Relaxed surfaces of CaMgSe2 (R-3m)

Miller indices refer to the conventional cell with roughly a = 4.0 Å, c = 19.8 Å. A slab's termination, or an adsorbate's site, needn't be the most stable one. Unless it was free, the lattice is the bulk crystal's, which may come from another functional.

A (10-14) slab (5 Ca, 5 Mg and 10 Se atoms), relaxed in r2SCAN:
20
Lattice="4.0342 0 0 0 8.0691 0 0 0 26.5836" pbc="T T F"
Se 0 4.161 7.458
Ca 2.017 1.998 7.594
Se 0 7.932 7.583
Mg 2.017 6.045 7.797
Mg 0 0.008 10.362
Ca 0 4.019 10.419
Se 2.017 6.155 10.414
Se 2.017 1.901 10.487
Se 0 0.117 13.212
Mg 2.017 2.018 13.292
Ca 2.017 6.052 13.292
Se 0 3.919 13.372
Se 2.017 2.134 16.097
Ca 0 0.017 16.165
Mg 0 4.027 16.221
Se 2.017 5.949 16.17
Mg 2.017 6.059 18.787
Ca 2.017 2.038 18.99
Se 0 4.173 19.001
Se 0 7.943 19.126
